Relaxed point defects in AgCuIn2Te4 (I-4)

Each is one defect in a periodic cell, named by the atoms that it adds and removes. Nearby atoms may have rearranged, and its site needn't be the most stable one. Unless it was free, the lattice is the bulk crystal's, which may come from another functional.

One Te vacancy (Ag6Cu6In12Te23, charge +2), relaxed in r2SCAN:
47
Lattice="3.1776 -9.5329 -6.3665 3.1776 9.5329 -6.3665 9.5329 -3.1776 6.3665" pbc="T T T"
Cu 6.331 -3.246 -9.6
In 9.936 -0.522 -9.086
Cu 5.941 3.585 -9.138
Te 4.735 -4.573 -8.064
Te 7.756 -1.796 -7.998
Te 4.817 1.645 -8.038
In 6.767 -5.896 -6.793
In 6.301 6.316 -6.355
Ag 9.48 -3.261 -6.332
In 12.742 -0.002 -6.275
In 6.373 0.052 -6.332
Te 14.418 -4.858 -4.686
Te 4.639 -1.454 -4.708
Te 10.975 -1.536 -4.727
Te 8.138 1.483 -4.711
Te 4.636 4.8 -4.707
Te 8.037 -4.895 -4.575
Cu 9.595 -6.422 -3.178
In 12.662 -3.208 -3.208
In 6.299 -3.115 -3.164
Cu 3.169 0.042 -3.214
Cu 9.58 -0.014 -3.178
In 6.446 3.177 -3.247
Te 10.992 -11.171 -1.7
Te 10.99 -4.884 -1.665
Te 1.733 -1.461 -1.68
Te 8.034 -1.45 -1.682
Te 4.713 1.481 -1.727
Te 11.055 1.483 -1.687
Te 8.033 4.903 -1.669
Te 8.063 -7.853 -1.646
Te 4.712 -4.888 -1.622
Ag 12.365 6.002 -0.369
Ag 6.397 -6.377 0.009
Ag 12.683 -6.253 0.023
In 9.501 -3.165 0
Ag 12.702 -0.006 -0.036
Ag 6.399 0.052 -0.037
In 9.554 3.178 -0.025
Te 4.931 -1.696 1.554
Te 11.248 -1.675 1.631
Te 7.851 1.674 1.636
Te 11.249 -7.957 1.659
Te 7.799 -4.662 1.663
In 9.537 -0.033 3.117
In 9.516 -6.303 3.18
Cu 6.336 -3.143 3.162

One Te vacancy (Ag6Cu6In12Te23, charge -2), relaxed in r2SCAN:
47
Lattice="3.1776 -9.5329 -6.3665 3.1776 9.5329 -6.3665 9.5329 -3.1776 6.3665" pbc="T T T"
Cu 6.431 -3.146 -9.514
Cu 6.044 3.567 -9.169
Te 4.96 -4.67 -8.068
Te 7.954 -1.729 -8.011
Te 4.894 1.652 -7.991
Ag 3.275 -3.186 -6.473
In 6.448 -0.117 -6.362
Ag 3.207 3.183 -6.35
Ag 9.452 -3.341 -6.295
In 5.614 -6.936 -6.112
Te 7.868 -5.084 -4.803
Te 14.483 -4.815 -4.69
Te 4.678 -1.537 -4.698
Te 10.997 -1.538 -4.742
Te 8.083 1.501 -4.705
Te 4.701 4.872 -4.713
In 5.803 -9.056 -3.509
In 6.46 -3.253 -3.271
Cu 9.501 -6.313 -3.219
In 12.718 -3.155 -3.196
Cu 9.575 -0.004 -3.204
Cu 3.33 0.071 -3.174
In 6.345 3.148 -3.134
Te 8.068 -7.887 -1.752
Te 11.084 -11.162 -1.697
Te 11.047 -4.887 -1.702
Te 1.836 -1.478 -1.672
Te 8.049 -1.476 -1.688
Te 11.088 1.491 -1.686
Te 8.068 4.913 -1.685
Te 4.792 -4.889 -1.602
Te 4.66 1.568 -1.587
Ag 12.6 6.158 -0.259
In 9.495 -9.497 -0.035
Ag 6.508 -6.457 0.004
In 9.585 -3.155 -0.016
Ag 6.292 -0.054 -0.033
In 9.565 3.213 -0.014
In 3.339 -3.149 0.101
Te 11.282 -8.005 1.623
Te 7.82 1.7 1.594
Te 7.876 -4.666 1.668
Te 11.269 -1.67 1.691
Te 4.837 -1.562 1.79
Cu 6.389 -3.131 3.147
In 9.613 -6.314 3.189
In 9.588 0.136 3.168

One Te vacancy (Ag6Cu6In12Te23, charge +1, atomic moments summing to 0.6 μB), relaxed in r2SCAN:
47
Lattice="3.1776 -9.5329 -6.3665 3.1776 9.5329 -6.3665 9.5329 -3.1776 6.3665" pbc="T T T"
Cu 6.252 -3.283 -9.639
Cu 5.985 3.533 -9.15
In 10.391 -1.067 -8.609
Te 4.7 -4.582 -8.062
Te 7.668 -1.834 -8.053
Te 4.829 1.637 -8.017
In 6.814 -5.796 -6.8
Ag 9.439 -3.232 -6.368
In 6.392 -0.032 -6.369
In 6.337 6.336 -6.371
Ag 3.18 -3.042 -6.307
Te 11.006 -1.519 -4.752
Te 8.125 1.473 -4.764
Te 14.387 -4.85 -4.71
Te 4.641 -1.42 -4.65
Te 4.622 4.818 -4.749
Te 8.073 -4.888 -4.537
In 6.407 3.147 -3.316
In 12.665 -3.18 -3.198
Cu 9.564 -0.018 -3.224
Cu 3.133 0.083 -3.196
Cu 9.386 6.45 -3.227
Cu 9.629 -6.43 -3.118
In 6.299 -3.121 -3.149
Te 10.921 -11.151 -1.7
Te 8.034 -7.836 -1.681
Te 1.711 -1.447 -1.677
Te 8.044 -1.443 -1.698
Te 4.686 1.528 -1.723
Te 11.045 1.484 -1.728
Te 7.987 4.85 -1.699
Te 4.727 -4.912 -1.625
Te 11.012 -4.86 -1.639
Ag 12.32 6.022 -0.399
Ag 12.685 0.006 -0.066
Ag 6.425 0.107 -0.082
Ag 6.452 -6.362 0.018
In 9.479 -3.156 0.006
In 9.545 3.164 -0.047
In 9.545 -9.4 0.076
Te 4.899 -1.625 1.453
Te 11.232 -1.651 1.617
Te 7.859 1.681 1.646
Te 11.291 -7.947 1.69
Te 7.78 -4.618 1.7
In 9.512 -0.057 3.144
In 9.52 -6.282 3.159

One Te vacancy (Ag6Cu6In12Te23, charge -1, atomic moments summing to 0.7 μB), relaxed in r2SCAN:
47
Lattice="3.1776 -9.5329 -6.3665 3.1776 9.5329 -6.3665 9.5329 -3.1776 6.3665" pbc="T T T"
Cu 6.422 -3.211 -9.433
Cu 5.983 3.572 -9.204
Te 7.958 -1.608 -8.132
Te 4.859 1.667 -8.005
Te 4.995 -4.78 -7.926
Ag 3.274 -3.207 -6.465
Ag 9.454 -3.21 -6.397
In 6.439 -0.071 -6.389
Ag 3.188 3.185 -6.351
In 6.012 -6.864 -5.959
Te 7.992 -4.95 -4.77
Te 4.684 -1.53 -4.731
Te 10.982 -1.522 -4.739
Te 8.068 1.51 -4.704
Te 4.67 4.858 -4.694
Te 14.441 -4.896 -4.623
In 6.085 -9.115 -3.625
Cu 9.537 -6.32 -3.211
In 6.423 -3.209 -3.238
In 12.699 -3.155 -3.198
Cu 3.299 0.043 -3.209
Cu 9.57 0.018 -3.205
In 6.341 3.155 -3.138
Te 11.062 -11.166 -1.68
Te 8.039 -7.84 -1.746
Te 11.064 -4.89 -1.678
Te 1.779 -1.466 -1.691
Te 8.072 -1.477 -1.694
Te 11.064 1.495 -1.673
Te 8.053 4.909 -1.679
Te 4.734 -4.882 -1.64
Te 4.687 1.495 -1.604
Ag 12.447 6.021 -0.277
In 9.468 -9.508 -0.039
Ag 6.433 -6.421 -0.005
In 9.575 -3.167 -0.012
Ag 6.365 -0.047 -0.023
In 9.533 3.194 0.002
In 3.252 -3.158 0.063
Te 11.23 -7.985 1.598
Te 7.829 -4.651 1.655
Te 11.26 -1.673 1.685
Te 4.87 -1.614 1.714
Te 7.835 1.671 1.651
In 9.552 -6.311 3.174
Cu 6.378 -3.128 3.179
In 9.614 0.096 3.208

One interstitial Te atom (Ag6Cu6In12Te25, charge -2), loosely relaxed in r2SCAN:
49
Lattice="3.1776 -9.5329 -6.3665 3.1776 9.5329 -6.3665 9.5329 -3.1776 6.3665" pbc="T T T"
Cu 6.381 -3.157 -9.495
Te 4.98 1.722 -8.236
Te 4.856 -4.544 -7.972
Te 7.869 -1.656 -8.023
Ag 3.381 3.39 -6.634
In 6.404 -6.178 -6.377
Ag 3.185 -3.063 -6.369
Ag 9.554 -3.138 -6.367
In 6.311 0.043 -6.393
Ag 15.701 -3.18 -6.304
In 12.66 -0.011 -6.333
Te 4.701 -7.843 -4.815
Te 8.053 1.563 -4.754
Te 8.177 -4.868 -4.67
Te 14.352 -4.928 -4.65
Te 4.65 4.881 -4.698
Te 10.964 -1.479 -4.636
Te 4.643 -1.432 -4.647
Cu 3.292 -6.29 -3.326
In 6.393 -3.173 -3.349
In 6.338 -9.479 -3.194
In 12.667 -3.21 -3.152
Cu 9.472 0.057 -3.194
In 6.367 3.203 -3.173
Cu 9.509 -6.358 -3.075
Cu 2.886 0.209 -2.977
Te 7.941 -1.457 -1.765
Te 10.962 -4.876 -1.658
Te 4.713 -4.838 -1.732
Te 4.629 1.567 -1.711
Te 10.988 1.568 -1.743
Te 8.013 4.965 -1.737
Te 10.844 -11.248 -1.604
Te 7.981 -7.801 -1.618
Te 1.58 -1.508 -1.6
Ag 6.232 0 -0.141
Ag 6.355 -6.235 0.011
In 3.174 -3.2 -0.036
In 9.548 -2.948 0.012
In 9.41 3.206 -0.003
Te 12.029 -2.172 1.027
Te 9.752 -0.126 1.396
Te 7.534 1.818 1.519
Te 11.228 -7.98 1.623
Te 7.85 -4.536 1.621
Te 4.837 -1.63 1.618
In 9.488 -6.309 3.107
Cu 6.303 -3.117 3.127
In 10.523 -1.099 4.007

One interstitial Te atom (Ag6Cu6In12Te25, charge -1, atomic moments summing to 0.6 μB), loosely relaxed in r2SCAN:
49
Lattice="3.1776 -9.5329 -6.3665 3.1776 9.5329 -6.3665 9.5329 -3.1776 6.3665" pbc="T T T"
Cu 6.378 -3.229 -9.481
In 9.51 0.014 -9.523
Te 4.96 1.704 -8.211
Te 7.839 -1.688 -8.003
Te 4.899 -4.619 -7.895
Ag 3.386 3.393 -6.645
Ag 9.571 -3.144 -6.381
In 6.301 0.035 -6.376
In 6.475 -6.249 -6.292
Ag 3.207 -3.087 -6.33
In 12.745 -0.01 -6.322
Ag 15.803 -3.248 -6.203
Te 4.71 -7.843 -4.752
Te 10.994 -1.477 -4.675
Te 8.051 1.548 -4.741
Te 4.658 4.901 -4.735
Te 14.355 -4.971 -4.618
Te 8.182 -4.827 -4.638
Te 4.595 -1.392 -4.63
Cu 3.274 -6.293 -3.272
In 6.35 -3.147 -3.349
In 12.675 -3.207 -3.18
Cu 9.505 0.051 -3.212
In 6.361 3.229 -3.21
Cu 9.462 -6.389 -3.066
Cu 2.729 0.374 -2.961
Te 7.986 -1.481 -1.788
Te 8.023 4.992 -1.778
Te 11.027 -4.961 -1.706
Te 4.723 -4.839 -1.711
Te 4.61 1.57 -1.737
Te 10.994 1.578 -1.744
Te 7.999 -7.858 -1.592
Te 1.595 -1.475 -1.604
Te 10.956 -11.328 -1.545
Ag 6.232 -0.03 -0.207
In 9.543 -3.119 -0.102
Ag 6.364 -6.275 0.01
In 3.226 -3.155 -0.026
In 9.419 3.251 -0.036
Te 11.883 -2.109 1.027
Te 9.604 -0.046 1.359
Te 7.439 1.912 1.409
Te 7.854 -4.564 1.615
Te 4.881 -1.59 1.633
Te 11.255 -7.972 1.662
In 9.501 -6.301 3.122
Cu 6.36 -3.087 3.107
In 10.385 -0.887 3.874

One interstitial In atom (Ag6Cu6In13Te24, charge +1), relaxed in r2SCAN:
49
Lattice="3.1776 -9.5329 -6.3665 3.1776 9.5329 -6.3665 9.5329 -3.1776 6.3665" pbc="T T T"
Cu 6.34 -3.125 -9.527
In 9.53 0.026 -9.516
Te 4.906 1.705 -8.082
Te 7.839 -1.681 -8.021
Te 4.844 -4.661 -7.901
Ag 9.485 -3.15 -6.356
In 6.331 0.007 -6.356
Ag 3.217 -9.477 -6.33
In 6.415 -6.356 -6.29
In 12.676 0.035 -6.312
Te 4.662 -7.828 -4.665
Te 8.107 -4.841 -4.654
Te 14.35 -4.72 -4.704
Te 4.655 -1.497 -4.681
Te 10.955 -1.488 -4.698
Te 8.058 1.504 -4.722
Te 4.799 4.883 -4.729
Cu 3.208 -6.295 -3.184
In 6.379 -3.161 -3.184
Cu 3.184 -0.047 -3.158
Cu 9.467 -0.019 -3.209
In 6.367 3.11 -3.158
Cu 9.498 6.375 -3.188
Cu 9.519 -6.365 -3.126
In 12.636 -3.112 -3.135
Te 10.956 1.519 -1.766
Te 4.701 -4.855 -1.667
Te 4.645 1.471 -1.662
Te 7.941 4.941 -1.707
Te 10.946 -11.294 -1.576
Te 8.009 -7.809 -1.618
Te 11.024 -4.878 -1.642
Te 1.649 -1.446 -1.64
Te 8.004 -1.443 -1.639
In 3.267 -3.082 -0.052
Ag 12.724 -0.103 -0.143
Ag 6.341 -6.323 0.018
In 9.487 -3.185 -0.009
Ag 6.321 0.04 0.004
In 9.396 3.266 -0.043
Ag 12.682 -6.304 0.054
In 11.303 1.568 1.578
Te 11.235 -8.011 1.691
Te 7.793 -4.658 1.679
Te 11.214 -1.756 1.711
Te 4.895 -1.618 1.689
Te 7.753 1.671 1.704
In 9.535 -6.313 3.171
In 9.426 -0.073 3.316

One interstitial In atom (Ag6Cu6In13Te24, charge +2, atomic moments summing to 0.7 μB), loosely relaxed in r2SCAN:
49
Lattice="3.1776 -9.5329 -6.3665 3.1776 9.5329 -6.3665 9.5329 -3.1776 6.3665" pbc="T T T"
Cu 6.416 -3.109 -9.552
In 9.443 0.102 -9.485
Cu 6.302 3.19 -9.541
Te 7.858 -1.662 -7.994
Te 4.826 1.74 -7.996
Te 5.004 -4.534 -7.925
Ag 9.532 -3.162 -6.379
In 6.321 0.022 -6.351
Ag 9.441 3.106 -6.409
In 6.243 6.279 -6.426
In 6.4 -6.359 -6.288
Ag 3.205 -3.197 -6.296
In 12.623 0.057 -6.315
Ag 3.219 9.487 -6.321
Te 4.596 -7.816 -4.702
Te 8.076 -4.797 -4.68
Te 14.428 -4.847 -4.684
Te 4.61 -1.463 -4.686
Te 10.966 -1.505 -4.683
Te 8.041 1.491 -4.67
Te 4.596 4.831 -4.689
Cu 9.522 -6.324 -3.211
In 6.278 -3.185 -3.203
In 12.756 -3.118 -3.211
Cu 3.143 0.037 -3.188
Cu 9.547 0.043 -3.167
In 6.374 3.221 -3.199
In 12.709 3.157 -3.143
Te 11.174 -4.987 -1.763
Te 8.036 -7.78 -1.683
Te 4.642 -4.901 -1.677
Te 1.657 -1.455 -1.684
Te 8.055 -1.522 -1.699
Te 4.651 1.528 -1.699
Te 8.046 4.927 -1.667
Te 11.074 -11.179 -1.554
Te 11.036 1.466 -1.635
In 9.659 -3.363 -0.146
Ag 6.243 0.036 -0.076
In 9.573 3.227 -0.027
Ag 12.655 -0.039 0.055
Te 7.813 -4.771 1.59
In 7.797 -1.551 1.581
Te 11.213 -8.02 1.671
Te 4.683 -1.677 1.673
Te 11.146 -1.675 1.699
Te 7.851 1.716 1.679
Cu 6.378 -3.149 3.173
In 9.655 0.184 3.394

Te in place of one Ag atom (Ag5Cu6In12Te25, charge +3), loosely relaxed in r2SCAN:
48
Lattice="3.1776 -9.5329 -6.3665 3.1776 9.5329 -6.3665 9.5329 -3.1776 6.3665" pbc="T T T"
Cu 6.391 -3.185 -9.513
In 9.571 -0.121 -9.453
Cu 6.326 3.197 -9.524
Te 4.826 -4.605 -8.033
Te 7.832 -1.733 -7.967
Te 4.862 1.728 -8.003
In 6.441 -6.291 -6.478
Ag 9.536 3.122 -6.375
Ag 3.182 3.181 -6.354
Ag 9.504 -3.243 -6.346
Te 15.859 -3.205 -6.349
In 6.333 0.014 -6.327
In 12.605 0.066 -6.267
In 6.408 6.253 -6.302
Te 8.037 -4.876 -4.667
Te 4.626 -1.537 -4.709
Te 10.931 -1.532 -4.707
Te 8.071 1.495 -4.7
Te 4.627 4.843 -4.688
Te 4.75 -7.756 -4.594
Te 14.305 -4.943 -4.561
Cu 9.551 -6.334 -3.196
In 6.356 -3.156 -3.163
Cu 3.244 0.049 -3.237
Cu 9.52 0.002 -3.186
In 12.625 3.147 -3.25
In 6.39 3.185 -3.204
In 12.622 -3.066 -3.072
Te 10.892 -11.1 -1.792
Te 1.849 -1.571 -1.807
Te 8.049 -7.816 -1.712
Te 4.701 -4.923 -1.677
Te 11.02 -4.896 -1.66
Te 8.028 -1.452 -1.667
Te 11.052 1.429 -1.678
Te 4.721 1.467 -1.685
Te 8.028 4.923 -1.68
In 9.484 3.127 -0.12
Ag 12.67 -6.353 0.004
In 9.516 -3.167 -0.02
Ag 6.392 0.032 -0.011
Te 7.798 -4.687 1.614
Te 4.908 -1.652 1.62
Te 11.257 -1.692 1.641
Te 11.235 -8.03 1.67
Te 7.827 1.707 1.652
Cu 6.345 -3.187 3.119
In 9.615 0.057 3.084

Te in place of one Ag atom (Ag5Cu6In12Te25, charge +1), loosely relaxed in r2SCAN:
48
Lattice="3.1776 -9.5329 -6.3665 3.1776 9.5329 -6.3665 9.5329 -3.1776 6.3665" pbc="T T T"
In 9.574 -0.042 -9.471
Cu 6.262 3.274 -9.495
Cu 6.365 -3.304 -9.413
Te 4.77 -4.693 -7.986
Te 7.836 -1.725 -8.015
Te 4.83 1.732 -8.014
In 6.393 -6.325 -6.427
Ag 9.53 -3.194 -6.365
In 6.352 0.017 -6.378
Ag 9.547 3.154 -6.369
In 6.383 6.326 -6.337
Te 3.771 8.946 -5.858
Te 10.979 -1.468 -4.756
Te 8.033 -4.828 -4.708
Te 4.636 -1.493 -4.747
Te 8.049 1.519 -4.72
Te 4.621 4.865 -4.702
Te 4.741 -7.705 -4.523
Te 14.251 -5.055 -4.483
Cu 3.223 0.116 -3.311
In 12.585 3.161 -3.31
Cu 9.513 -6.316 -3.21
In 6.323 -3.155 -3.185
Cu 9.526 0.023 -3.224
In 6.36 3.202 -3.211
In 12.63 -3.074 -3.15
Te 1.864 -1.625 -1.923
Te 11.06 -11.243 -1.667
Te 8.052 -7.793 -1.671
Te 4.703 -4.912 -1.656
Te 11.01 -4.869 -1.681
Te 8.027 -1.448 -1.709
Te 4.689 1.481 -1.697
Te 11.016 1.476 -1.694
Te 8.022 4.945 -1.724
In 9.543 -9.55 -0.082
In 9.451 3.174 -0.103
Ag 12.654 -6.336 0.009
In 9.514 -3.155 -0.03
Ag 6.371 0.01 -0.039
Ag 12.692 0.043 -0.01
Te 11.189 -8.028 1.633
Te 7.76 -4.619 1.62
Te 4.883 -1.63 1.629
Te 11.195 -1.617 1.625
Te 7.782 1.715 1.624
Cu 6.36 -3.071 3.165
In 9.443 0.007 3.155

Te in place of one Ag atom (Ag5Cu6In12Te25, charge +2, atomic moments summing to 0.7 μB), loosely relaxed in r2SCAN:
48
Lattice="3.1776 -9.5329 -6.3665 3.1776 9.5329 -6.3665 9.5329 -3.1776 6.3665" pbc="T T T"
Cu 6.448 -3.196 -9.453
In 9.533 -0.008 -9.532
Te 4.873 -4.618 -7.985
Te 7.883 -1.682 -7.981
Te 4.887 1.762 -7.997
In 6.401 -6.346 -6.376
Ag 9.533 -3.207 -6.354
Ag 9.542 3.15 -6.359
In 6.368 0.032 -6.334
In 12.616 0.081 -6.284
Ag 3.18 3.189 -6.346
In 6.415 6.239 -6.318
Te 4.672 -7.842 -4.701
Te 8.071 -4.851 -4.681
Te 4.658 -1.509 -4.711
Te 10.953 -1.504 -4.685
Te 8.078 1.521 -4.675
Te 4.639 4.846 -4.68
Te 14.266 -5.001 -4.472
In 12.671 3.143 -3.254
Cu 3.217 -6.374 -3.198
Cu 9.551 -6.31 -3.173
In 6.385 -3.15 -3.178
Cu 9.553 0.04 -3.158
Cu 3.27 0.077 -3.232
In 6.383 3.2 -3.172
In 12.649 -3.051 -3.056
Te 10.858 -11.048 -1.836
Te 1.888 -1.603 -1.829
Te 8.039 -7.792 -1.695
Te 4.725 -4.92 -1.697
Te 8.044 -1.441 -1.666
Te 4.718 1.487 -1.657
Te 8.049 4.924 -1.665
Te 11.032 -4.868 -1.639
Te 11.062 1.48 -1.645
Te 12.304 5.905 -0.371
Ag 12.691 -6.338 0.011
In 9.517 -3.155 -0.002
Ag 6.363 -0.01 -0.006
In 9.461 3.128 -0.037
Te 7.812 -4.673 1.641
Te 4.862 -1.658 1.626
Te 11.263 -8.045 1.658
Te 11.253 -1.674 1.659
Te 7.783 1.668 1.675
Cu 6.316 -3.169 3.104
In 9.629 0.092 3.12

Te in place of one Cu atom (Ag6Cu5In12Te25, charge +1), loosely relaxed in r2SCAN:
48
Lattice="3.1776 -9.5329 -6.3665 3.1776 9.5329 -6.3665 9.5329 -3.1776 6.3665" pbc="T T T"
Te 5.752 2.456 -10.022
Cu 6.364 -3.185 -9.552
In 9.611 -0.095 -9.499
Te 4.876 -4.633 -8.025
Te 7.837 -1.707 -8.031
Te 4.445 1.42 -7.679
In 6.479 -6.247 -6.388
Ag 9.527 -3.16 -6.369
Ag 3.306 -3.053 -6.39
In 12.609 -0.023 -6.441
In 6.469 -0.042 -6.247
Te 4.925 -8.226 -5.067
Te 14.412 -4.876 -4.682
Te 10.983 -1.499 -4.692
Te 8.133 1.577 -4.7
Te 4.736 4.938 -4.685
Te 8.104 -4.803 -4.642
Te 4.729 -1.5 -4.617
Cu 9.485 -6.407 -3.181
In 12.557 -3.335 -3.23
Cu 3.244 0.044 -3.18
Cu 9.581 0.061 -3.197
In 6.392 3.21 -3.177
In 6.461 -3.113 -3.046
Te 11.023 -11.219 -1.665
Te 7.943 -7.805 -1.677
Te 4.729 -4.783 -1.69
Te 1.764 -1.48 -1.704
Te 4.739 1.503 -1.665
Te 11.047 1.53 -1.67
Te 8.046 4.918 -1.652
Te 10.941 -4.975 -1.612
Te 8.135 -1.371 -1.621
Ag 12.583 6.155 -0.178
Ag 6.34 -6.238 -0.023
In 3.297 -3.134 0.005
In 9.579 -3.127 0.028
Ag 6.39 0.032 0.005
In 9.505 3.19 0.011
Ag 12.603 0.222 0.174
Te 11.061 -7.814 1.464
Te 7.837 -4.629 1.648
Te 4.987 -1.664 1.69
Te 11.265 -1.646 1.727
Te 7.835 1.681 1.694
Cu 6.394 -3.19 3.196
In 9.538 0.016 3.215
In 9.488 -6.223 3.254

Te in place of one In atom (Ag6Cu6In11Te25, charge +1), relaxed in r2SCAN:
48
Lattice="3.1776 -9.5329 -6.3665 3.1776 9.5329 -6.3665 9.5329 -3.1776 6.3665" pbc="T T T"
Cu 6.276 -3.086 -9.527
In 9.527 0.006 -9.538
Te 4.833 -4.651 -8.043
Te 7.855 -1.719 -8.029
Te 4.874 1.71 -8.023
Ag 3.177 -3.187 -6.358
Ag 9.511 -3.195 -6.351
In 6.375 -0.005 -6.364
In 6.315 -6.331 -6.341
Te 8.266 1.372 -4.752
Te 4.632 -7.862 -4.691
Te 8.058 -4.865 -4.687
Te 14.395 -4.822 -4.736
Te 4.662 -1.514 -4.71
Te 11.034 -1.545 -4.732
Te 4.487 4.986 -4.739
Cu 3.192 -6.346 -3.168
Cu 9.555 -6.349 -3.19
In 6.353 -3.18 -3.17
In 12.717 -3.184 -3.155
Cu 9.592 -0.119 -3.158
Cu 3.143 -0.048 -3.214
Te 6.353 3.155 -3.229
Te 11.038 -11.225 -1.651
Te 8.045 -7.819 -1.68
Te 11.043 -4.899 -1.66
Te 1.65 -1.457 -1.661
Te 11.037 1.462 -1.691
Te 4.669 -4.88 -1.647
Te 8.03 -1.492 -1.642
Te 4.57 1.365 -1.603
Te 8.113 4.983 -1.622
Ag 12.708 -12.686 0.002
In 9.539 -9.506 0.004
Ag 6.374 -6.344 -0.029
In 3.162 -3.157 -0.013
In 9.553 -3.19 0.001
Ag 6.345 -0.026 0.012
Ag 12.716 0.009 -0.021
In 9.541 3.139 0.006
Te 11.251 -8.033 1.68
Te 7.833 -4.683 1.652
Te 4.866 -1.683 1.674
Te 11.248 -1.671 1.651
Te 7.81 1.661 1.652
In 9.538 -6.354 3.169
Cu 6.403 -3.145 3.168
In 9.529 -0.01 3.165

Ag in place of one Te atom (Ag7Cu6In12Te23, charge +1), relaxed in r2SCAN:
48
Lattice="3.1776 -9.5329 -6.3665 3.1776 9.5329 -6.3665 9.5329 -3.1776 6.3665" pbc="T T T"
Cu 6.416 -3.217 -9.507
Cu 6.111 3.478 -9.367
Te 7.931 -1.71 -8.06
Te 4.936 1.642 -8.1
Te 4.9 -4.694 -7.978
In 6.419 -0.05 -6.354
In 12.649 -0.048 -6.405
Ag 9.572 3.108 -6.371
Ag 3.247 3.152 -6.426
Ag 9.527 -3.258 -6.33
In 6.381 6.351 -6.336
In 6.156 -6.559 -6.205
Te 7.976 -4.93 -4.724
Te 4.646 -1.5 -4.721
Te 10.965 -1.516 -4.698
Te 8.046 1.519 -4.681
Te 4.663 4.826 -4.712
Te 14.481 -4.855 -4.648
Ag 4.325 -7.814 -4.523
In 6.267 -9.441 -3.34
Cu 9.543 -6.347 -3.227
In 6.376 -3.16 -3.207
In 12.686 -3.193 -3.204
Cu 3.226 0.042 -3.201
Cu 9.54 0.042 -3.185
In 6.334 3.176 -3.124
Te 11.1 -11.198 -1.68
Te 8.031 -7.846 -1.739
Te 4.729 -4.883 -1.651
Te 11.015 -4.884 -1.686
Te 1.745 -1.468 -1.683
Te 8.041 -1.45 -1.686
Te 11.082 1.472 -1.682
Te 8.066 4.895 -1.67
Te 4.642 1.472 -1.601
Ag 12.742 -6.325 -0.068
Ag 12.636 6.232 -0.106
In 9.545 -3.148 -0.014
Ag 6.37 -0.001 -0.004
In 9.593 3.194 -0.017
Te 11.222 -8.007 1.558
Te 7.828 -4.676 1.633
Te 11.282 -1.664 1.633
Te 7.862 1.696 1.632
Te 4.905 -1.656 1.674
In 9.595 0.053 3.141
In 9.545 -6.327 3.179
Cu 6.407 -3.168 3.181

Ag in place of one Te atom (Ag7Cu6In12Te23, charge -1), relaxed in r2SCAN:
48
Lattice="3.1776 -9.5329 -6.3665 3.1776 9.5329 -6.3665 9.5329 -3.1776 6.3665" pbc="T T T"
Cu 6.46 -3.09 -9.599
In 9.118 0.163 -9.584
Cu 6.125 3.431 -9.248
Te 4.887 -4.557 -8.2
Te 4.908 1.607 -7.998
Te 7.931 -1.87 -7.883
Ag 3.244 -3.182 -6.451
In 12.696 -0.011 -6.388
Ag 3.24 3.181 -6.375
In 5.802 -6.571 -6.34
In 6.445 -0.121 -6.327
Ag 9.581 -3.38 -6.231
Te 7.902 -5.049 -4.781
Te 14.51 -4.759 -4.727
Te 4.648 -1.532 -4.693
Te 11.013 -1.53 -4.698
Te 8.08 1.5 -4.686
Te 4.709 4.875 -4.728
Ag 4.215 -7.796 -4.553
In 6.428 -3.233 -3.255
Cu 9.502 -6.355 -3.225
In 12.712 -3.194 -3.187
Cu 9.563 0.003 -3.179
Cu 3.264 0.083 -3.21
In 6.35 3.168 -3.139
Te 11.089 -11.188 -1.71
Te 8.067 -7.909 -1.728
Te 11.016 -4.905 -1.703
Te 1.817 -1.467 -1.683
Te 8.018 -1.463 -1.681
Te 11.107 1.479 -1.688
Te 8.095 4.894 -1.69
Te 4.778 -4.903 -1.613
Te 4.627 1.562 -1.622
Ag 6.486 -6.456 0.008
In 9.557 -3.155 -0.031
Ag 6.279 -0.014 -0.029
In 9.614 3.211 -0.022
In 3.315 -3.146 0.065
Te 11.307 -8.046 1.622
Te 11.255 -1.651 1.639
Te 7.83 1.718 1.567
Te 7.878 -4.684 1.659
Te 4.841 -1.574 1.771
Cu 6.393 -3.144 3.135
In 9.552 0.102 3.124
In 9.622 -6.33 3.183
Ag 9.542 -3.234 6.183

Ag in place of one In atom (Ag7Cu6In11Te24, charge -2), relaxed in r2SCAN:
48
Lattice="3.1776 -9.5329 -6.3665 3.1776 9.5329 -6.3665 9.5329 -3.1776 6.3665" pbc="T T T"
Cu 6.384 -3.199 -9.582
In 9.533 -0.027 -9.55
Cu 6.356 3.184 -9.514
Te 4.88 -4.652 -8.013
Te 7.856 -1.728 -8.035
Te 4.857 1.695 -7.998
In 6.4 -6.446 -6.408
Ag 3.18 -3.181 -6.366
Ag 9.569 -3.206 -6.379
Ag 9.514 3.117 -6.355
Ag 3.184 3.234 -6.356
Ag 3.18 9.523 -6.362
In 6.458 0.037 -6.324
In 6.254 6.319 -6.313
Te 4.642 -7.857 -4.682
Te 8.039 -4.858 -4.708
Te 14.422 -4.867 -4.691
Te 4.652 -1.485 -4.719
Te 11.024 -1.517 -4.7
Te 8.059 1.52 -4.661
Te 4.658 4.811 -4.664
Cu 9.558 -6.355 -3.219
In 6.329 -3.179 -3.184
In 12.75 -3.172 -3.188
Cu 3.195 0.026 -3.156
Cu 9.533 0.001 -3.233
Ag 6.36 3.168 -3.184
In 12.672 3.173 -3.157
Cu 9.516 6.336 -3.138
Te 11.052 -11.226 -1.682
Te 8.051 -7.828 -1.689
Te 11.036 -4.873 -1.675
Te 1.67 -1.473 -1.694
Te 8.031 -1.47 -1.679
Te 4.707 1.483 -1.699
Te 10.996 1.465 -1.663
Te 7.995 4.866 -1.698
Te 4.67 -4.868 -1.634
In 9.494 3.266 -0.055
In 9.536 -9.537 -0.006
In 9.52 -3.17 0.006
Ag 6.299 -0.002 -0.015
Te 7.842 1.669 1.623
Te 11.229 -8.03 1.682
Te 7.805 -4.684 1.655
Te 4.875 -1.705 1.667
Te 11.245 -1.672 1.661
In 9.554 0.034 3.18
